Relaxed surfaces of Ti4C3 (C2/m)

Miller indices refer to the conventional cell with roughly a = 11.1 Å, b = 3.1 Å, c = 5.2 Å, beta = 117.3°. A slab's termination, or an adsorbate's site, needn't be the most stable one. Unless it was free, the lattice is the bulk crystal's, which may come from another functional.

A (20-1) slab (9 C and 12 Ti atoms), relaxed in PBEsol:
21
Lattice="3.0726 0 0 1.5363 5.5859 0 0 0 26.4745" pbc="T T F"
C 1.536 3.273 7.374
Ti 3.073 4.797 7.43
Ti 3.073 1.992 7.763
C 1.536 5.577 8.594
Ti 1.536 3.644 9.554
C 3.073 2.278 9.837
Ti 1.536 0.75 9.952
Ti 3.073 2.372 11.944
C 1.536 0.824 12.053
Ti 1.536 5.065 12.329
C 1.536 3.103 13.237
Ti 1.536 1.141 14.145
C 1.536 5.382 14.422
Ti 3.073 3.834 14.531
Ti 1.536 5.457 16.523
C 3.073 3.928 16.637
Ti 1.536 2.562 16.92
C 1.536 0.629 17.88
Ti 3.073 4.215 18.711
Ti 3.073 1.41 19.044
C 1.536 2.934 19.101

A (311) slab (18 C and 24 Ti atoms), relaxed in PBEsol:
42
Lattice="6.0539 0 0 0.1356 7.2041 0 0 0 24.2561" pbc="T T F"
Ti 1.488 0.286 7.402
C 3.021 1.581 7.418
Ti 4.534 0.165 7.501
C 6.059 1.636 7.56
C 4.683 5.203 7.624
Ti 4.508 3.104 7.912
Ti 1.576 2.99 7.956
Ti 3.188 5.447 9.183
Ti 6.091 5.482 9.152
C 1.609 6.827 9.292
C 3.068 3.315 9.388
C 4.672 7.014 9.534
Ti 0.037 1.183 9.693
Ti 2.951 1.199 9.696
Ti 1.6 3.52 10.961
Ti 4.555 3.556 10.961
C 6.095 4.92 11.146
C 1.5 1.384 11.227
C 3.108 5.055 11.305
Ti 4.657 6.423 11.492
Ti 1.548 6.471 11.455
Ti 0.05 1.587 12.801
Ti 2.995 1.634 12.764
C 4.543 3.003 12.951
C 6.152 6.674 13.029
C 1.557 3.137 13.11
Ti 3.097 4.501 13.295
Ti 6.052 4.538 13.295
Ti 1.561 6.875 14.563
Ti 4.701 6.859 14.56
C 2.979 1.043 14.722
C 4.584 4.742 14.868
C 6.043 1.23 14.964
Ti 1.561 2.575 15.104
Ti 4.464 2.61 15.073
Ti 3.144 4.954 16.344
Ti 6.076 5.067 16.301
C 2.969 2.855 16.633
C 1.593 6.421 16.696
Ti 2.982 0.689 16.755
C 4.631 6.477 16.838
Ti 6.028 0.567 16.854
